Relaxed crystal structures

K2Mn2O3 (P21/c), relaxed in r2SCAN:
{"group": "P2_1/c", "cell": {"a": 5.848, "b": 6.449, "c": 6.266, "beta": 112.69}, "sites": [["K", "4e", 0.187, 0.1349, 0.4312], ["Mn", "4e", 0.3333, 0.6134, 0.5642], ["O", "2a", 0, 0, 0], ["O", "4e", 0.4195, 0.6348, 0.2791]]}

Mg2MnO3 (I4/mmm), relaxed in r2SCAN:
{"group": "I4/mmm", "cell": {"a": 3.032, "c": 12.872}, "sites": [["Mn", "2a", 0, 0, 0], ["Mg", "4e", 0, 0, 0.3324], ["O", "2b", 0, 0, 0.5], ["O", "4e", 0, 0, 0.1704]]}

Mg5Mn2O7 (I4/mmm), relaxed in r2SCAN:
{"group": "I4/mmm", "cell": {"a": 3.022, "c": 29.994}, "sites": [["Mn", "4e", 0, 0, 0.427], ["Mg", "2a", 0, 0, 0], ["Mg", "4e", 0, 0, 0.1452], ["Mg", "4e", 0, 0, 0.2846], ["O", "2b", 0, 0, 0.5], ["O", "4e", 0, 0, 0.0727], ["O", "4e", 0, 0, 0.2152], ["O", "4e", 0, 0, 0.3538]]}

Li2MnO2 (P42/nmc), relaxed in r2SCAN:
{"group": "P4_2/nmc", "origin": 1, "cell": {"a": 3.25, "c": 9.449}, "sites": [["Mn", "2a", 0, 0, 0], ["Li", "4c", 0, 0, 0.2782], ["O", "4d", 0, 0.5, 0.1345]]}

Li6Mn2O5 (C2), relaxed in r2SCAN:
{"group": "C2", "cell": {"a": 10.678, "b": 4.603, "c": 7.169, "beta": 135.3}, "sites": [["Mn", "4c", 0.7878, 0.25, 0.6513], ["Li", "4c", 0.123, 0.2336, 0.9126], ["Li", "4c", 0.0951, 0.7347, 0.939], ["Li", "2b", 0, 0.2222, 0.5], ["Li", "2b", 0, 0.7304, 0.5], ["O", "2a", 0, 0.0417, 0], ["O", "4c", 0.927, 0.4918, 0.6227], ["O", "4c", 0.3057, 0.467, 0.2057]]}

Li2Mn3O4 (R-3m), relaxed in r2SCAN:
{"group": "R-3m", "cell": {"a": 3.134, "c": 31.155}, "sites": [["Mn", "3a", 0, 0, 0], ["Mn", "6c", 0, 0, 0.4152], ["Li", "6c", 0, 0, 0.1888], ["O", "6c", 0, 0, 0.2925], ["O", "6c", 0, 0, 0.1239]]}

Li6Mn2O5 (Immm), relaxed in r2SCAN:
{"group": "Immm", "cell": {"a": 3.23, "b": 3.209, "c": 23.73}, "sites": [["Mn", "4i", 0, 0, 0.1498], ["Li", "4i", 0, 0, 0.0452], ["Li", "4i", 0, 0, 0.2607], ["Li", "4i", 0, 0, 0.4478], ["O", "2d", 0.5, 0, 0.5], ["O", "4j", 0.5, 0, 0.0946], ["O", "4j", 0.5, 0, 0.2961]]}

Li6Mn2O5 (P-1), relaxed in r2SCAN:
{"group": "P-1", "cell": {"a": 5.87, "b": 5.672, "c": 4.618, "alpha": 65.7, "beta": 67.17, "gamma": 80.49}, "sites": [["Mn", "2i", 0.2962, 0.8834, 0.1639], ["Li", "2i", 0.0577, 0.2961, 0.0545], ["Li", "2i", 0.139, 0.2906, 0.521], ["Li", "2i", 0.5664, 0.432, 0.2396], ["O", "1a", 0, 0, 0], ["O", "2i", 0.3854, 0.2306, 0.1376], ["O", "2i", 0.1752, 0.5848, 0.6063]]}
